Relaxed crystal structures

LiDyS2 (R-3m), relaxed in PBEsol:
{"group": "R-3m", "cell": {"a": 3.862, "c": 18.21}, "sites": [["Li", "3a", 0, 0, 0], ["Dy", "3b", 0, 0, 0.5], ["S", "6c", 0, 0, 0.2509]]}

LiDyS2 (P-3m1), relaxed in r2SCAN+rVV10:
{"group": "P-3m1", "cell": {"a": 3.834, "c": 6.421}, "sites": [["Li", "1b", 0, 0, 0.5], ["Dy", "1a", 0, 0, 0], ["S", "2d", "1/3", "2/3", 0.2482]]}

LiDyS2 (R-3m), relaxed in r2SCAN+rVV10:
{"group": "R-3m", "cell": {"a": 3.86, "c": 37.592}, "sites": [["Li", "6c", 0, 0, 0.086], ["Dy", "3a", 0, 0, 0], ["Dy", "3b", 0, 0, 0.5], ["S", "6c", 0, 0, 0.3754], ["S", "6c", 0, 0, 0.208]]}

LiDyS2 (P63mc), relaxed in r2SCAN+rVV10:
{"group": "P6_3mc", "cell": {"a": 3.863, "c": 12.525}, "sites": [["Li", "2b", "1/3", "2/3", 0.3815], ["Dy", "2b", "1/3", "2/3", 0.1198], ["S", "2a", 0, 0, -0.0057], ["S", "2b", "1/3", "2/3", 0.7443]]}

CsDyMg2S4 (R-3m), relaxed in r2SCAN+rVV10:
{"group": "R-3m", "cell": {"a": 3.924, "c": 42.351}, "sites": [["Cs", "3b", 0, 0, 0.5], ["Dy", "3a", 0, 0, 0], ["Mg", "6c", 0, 0, 0.2511], ["S", "6c", 0, 0, 0.3692], ["S", "6c", 0, 0, 0.1052]]}

CsDySe2 (P63/mmc), relaxed in r2SCAN+rVV10:
{"group": "P6_3/mmc", "cell": {"a": 4.206, "c": 16.612}, "sites": [["Cs", "2c", "1/3", "2/3", 0.25], ["Dy", "2a", 0, 0, 0], ["Se", "4f", "1/3", "2/3", 0.5936]]}

LiDyS2 (R-3m), relaxed in r2SCAN:
{"group": "R-3m", "cell": {"a": 3.875, "c": 37.848}, "sites": [["Li", "6c", 0, 0, 0.086], ["Dy", "3a", 0, 0, 0], ["Dy", "3b", 0, 0, 0.5], ["S", "6c", 0, 0, 0.375], ["S", "6c", 0, 0, 0.2076]]}
